Relaxed point defects in WTe4O5F20 (P-1)

Each is one defect in a periodic cell, named by the atoms that it adds and removes. Nearby atoms may have rearranged, and its site needn't be the most stable one. Unless it was free, the lattice is the bulk crystal's, which may come from another functional.

Re in place of one W atom (F80O20ReTe16W3, charge -1), loosely relaxed in r2SCAN+rVV10:
120
Lattice="0.6369 7.3394 -9.8696 8.2321 -9.7211 0.0835 -9.8898 -2.4146 -9.7688" pbc="T T T"
Te -3.662 -1.36 -17.93
O -6.796 1.015 -17.718
F -7.338 3.574 -17.421
F -1.898 -5.259 -17.26
F -2.083 -1.659 -17.064
F -4.496 -2.573 -16.829
F -4.171 -0.037 -16.761
F 0.139 -3.137 -16.668
F -5.109 2.637 -16.504
Te -6.884 2.218 -16.27
F -8.667 1.798 -16.017
Te 1.441 -2.528 -15.502
F -2.211 -3.531 -15.093
F -6.425 0.887 -15.081
F 0.269 -1.226 -14.905
F -7.008 3.422 -14.899
F -2.749 -0.829 -14.577
F -3.323 1.671 -14.382
F -1.775 -5.957 -14.301
F -6.728 -1.985 -14.253
F 2.701 -1.98 -14.275
F 0.732 -3.652 -14.234
Te -2.957 -4.629 -13.827
F -4.143 -3.289 -13.384
F -1.077 0.772 -13.442
Te -2.859 0.359 -13.171
F -4.623 -0.117 -12.964
F -5.605 2.647 -12.752
F 2.942 -4.56 -12.555
F -1.777 -3.966 -12.582
O -2.628 4.06 -12.608
O -3.729 -5.76 -12.531
F 0.449 -5.511 -12.363
F 1.793 0.305 -12.165
F -2.378 -1.033 -12.067
F 0.437 -1.904 -12.046
F -7.33 0.112 -11.952
O -2.966 1.53 -11.728
Te 2.053 -5.733 -11.407
O -0.56 2.892 -11.256
O -1.631 -6.93 -11.138
F 2.845 -1.772 -11.043
W -2.207 3.139 -10.984
W -3.267 -6.646 -10.916
Te 1.282 -0.84 -10.812
F -6.399 -1.982 -10.74
Te -7.964 -1.005 -10.626
F -0.267 0.155 -10.618
F -1.311 -9.742 -10.497
F -5.646 -6.125 -10.549
F 4.001 -6.107 -10.469
F 1.677 -4.113 -10.399
O 2.431 2.653 -10.382
O 1.113 -7.55 -10.28
F -7.63 -4.495 -10.306
F -1.915 -2.739 -10.081
O -3.275 -4.969 -10.006
F 7.539 -2.7 -10.03
O -2.067 4.804 -10.023
F 0.691 -1.926 -9.458
O 2.152 0.207 -9.521
F -8.67 -2.207 -9.432
F -2.872 -0.375 -9.296
F 6.552 -0.316 -9.34
O -2.291 2.222 -9.268
O -3.535 -7.443 -9.171
O 0.935 -9.791 -9.052
F 0.434 4.9 -9.1
F -0.812 -4.837 -9.016
F -4.824 1.277 -9.023
F 4.561 1.286 -9.039
Te -2.386 -3.905 -8.746
Te 7.089 -3.896 -8.707
Re 0.901 -7.897 -8.571
W 2.192 1.877 -8.621
F -3.944 -2.976 -8.444
O -0.714 -7.556 -8.288
F 5.57 -2.92 -8.341
O 0.569 2.188 -8.342
Te -3.16 1.043 -8.158
O 1.813 -6.27 -8.082
F 1.27 -3.736 -7.566
F -1.527 -2.829 -7.529
F -2.811 -5.073 -7.384
F 6.687 -5.06 -7.332
F -1.595 0.705 -7.269
F -4.007 -0.123 -7.013
O 2.688 0.978 -7.014
O 1.506 -8.648 -6.865
F 4.606 -7.312 -6.931
F 3.603 -4.69 -6.949
F 0.705 -0.784 -6.941
Te 1.864 -5.151 -6.557
F 1.919 -11.234 -6.182
F 3.084 -1.511 -6.206
F 0.12 -5.597 -6.132
Te 1.933 -0.157 -5.719
F 2.464 -6.464 -5.407
F -3.63 -2.799 -5.313
F 5.73 -2.833 -5.306
F -1.618 -1.173 -5.304
F 0.763 1.171 -5.206
F 1.889 -3.991 -5.125
F 6.007 -8.168 -4.704
F 5.388 -5.674 -4.47
F -1.285 -3.592 -4.494
F 1.198 -1.269 -4.456
Te -2.438 -2.222 -4.035
F 7.664 -6.544 -3.569
F -3.546 -0.805 -3.639
Te 5.896 -7 -3.292
F 4.135 -7.47 -3.047
F 3.097 -4.85 -2.79
F 3.438 -2.311 -2.791
F -1.213 -1.593 -2.803
F 1.02 -3.222 -2.581
F 6.409 -8.372 -2.184
F 1.196 0.367 -2.194
O 5.786 -5.816 -1.84
Te 2.577 -3.49 -1.67

Re in place of one W atom (F80O20ReTe16W3, atomic moments summing to 1 μB), loosely relaxed in r2SCAN+rVV10:
120
Lattice="0.6369 7.3394 -9.8696 8.2321 -9.7211 0.0835 -9.8898 -2.4146 -9.7688" pbc="T T T"
Te -3.655 -1.353 -17.925
O -6.823 1.005 -17.735
F -7.362 3.582 -17.42
F -1.946 -5.266 -17.3
F -2.062 -1.623 -17.07
F -4.467 -2.578 -16.822
F 0.155 -3.088 -16.741
F -4.174 -0.04 -16.75
F -5.123 2.627 -16.535
Te -6.896 2.207 -16.295
F -8.68 1.814 -16.016
Te 1.424 -2.514 -15.529
F -2.187 -3.54 -15.092
F -6.435 0.885 -15.094
F 0.254 -1.228 -14.914
F -6.973 3.402 -14.9
F -2.724 -0.838 -14.569
F -3.325 1.666 -14.359
F -1.773 -5.968 -14.301
F 0.727 -3.679 -14.29
F -6.726 -1.993 -14.261
F 2.687 -1.99 -14.296
Te -2.95 -4.632 -13.829
F -4.111 -3.275 -13.379
F -1.073 0.777 -13.417
Te -2.85 0.343 -13.165
F -4.617 -0.12 -12.958
F -5.603 2.54 -12.686
F -1.74 -3.996 -12.59
O -2.625 4.02 -12.595
O -3.732 -5.751 -12.531
F 2.875 -4.648 -12.474
F 0.481 -5.65 -12.286
F 1.813 0.224 -12.169
F 0.457 -1.973 -12.037
F -2.374 -1.035 -12.046
F -7.332 0.215 -12.04
O -2.973 1.528 -11.716
Te 2.064 -5.905 -11.405
O -0.505 2.832 -11.261
O -1.635 -6.901 -11.122
F 2.84 -1.89 -11.032
W -2.138 3.103 -11
W -3.276 -6.63 -10.91
F -6.4 -1.886 -10.814
Te 1.304 -0.904 -10.803
Te -7.957 -0.905 -10.714
F -1.294 -9.64 -10.554
F -0.257 0.069 -10.592
F -5.647 -6.116 -10.538
F 3.741 -6.106 -10.513
O 1.329 -7.285 -10.366
O 2.435 2.634 -10.388
F -7.639 -4.493 -10.293
F 1.677 -4.545 -10.224
F -1.922 -2.72 -10.067
F 7.493 -2.733 -10.074
O -2.124 4.767 -10.06
O -3.29 -4.947 -10.005
F -8.641 -2.075 -9.475
F 0.748 -2.05 -9.48
O 2.173 0.154 -9.529
F -2.898 -0.343 -9.306
F 6.575 -0.308 -9.334
O -2.369 2.264 -9.272
O 0.989 -9.633 -9.197
O -3.54 -7.425 -9.165
F 0.372 4.877 -9.138
F -0.83 -4.813 -8.996
F -4.844 1.311 -8.988
F 4.565 1.28 -9.034
Te -2.412 -3.887 -8.738
Te 7.039 -3.907 -8.737
W 2.2 1.843 -8.638
Re 0.989 -7.823 -8.543
F -3.964 -2.946 -8.444
F 5.51 -2.944 -8.395
O 0.571 2.138 -8.371
O -0.621 -7.46 -8.34
Te -3.164 1.05 -8.137
O 1.895 -6.213 -8.009
F 1.31 -3.713 -7.497
F -1.554 -2.816 -7.514
F -2.845 -5.054 -7.377
F 6.634 -5.072 -7.368
F -1.581 0.717 -7.288
F -4.012 -0.124 -7.004
O 2.697 0.962 -7.027
O 1.492 -8.564 -6.852
F 4.61 -7.314 -6.903
F 0.701 -0.784 -6.949
F 3.645 -4.636 -6.829
Te 1.905 -5.114 -6.465
F 1.923 -11.184 -6.25
F 3.078 -1.524 -6.207
F 0.156 -5.582 -6.082
Te 1.933 -0.163 -5.725
F 2.491 -6.438 -5.321
F -3.673 -2.81 -5.282
F 5.737 -2.822 -5.312
F -1.669 -1.159 -5.298
F 0.771 1.176 -5.222
F 1.887 -3.953 -5.039
F 6 -8.164 -4.702
F 5.373 -5.669 -4.468
F -1.308 -3.592 -4.5
F 1.182 -1.261 -4.46
Te -2.457 -2.228 -4.031
F 7.661 -6.524 -3.589
F -3.589 -0.844 -3.591
Te 5.899 -6.989 -3.291
F 4.146 -7.477 -3.029
F 3.098 -4.844 -2.782
F 3.428 -2.3 -2.782
F -1.234 -1.608 -2.796
F 1.008 -3.216 -2.555
F 1.186 0.454 -2.257
F 6.435 -8.36 -2.191
O 5.796 -5.806 -1.837
Te 2.578 -3.484 -1.661
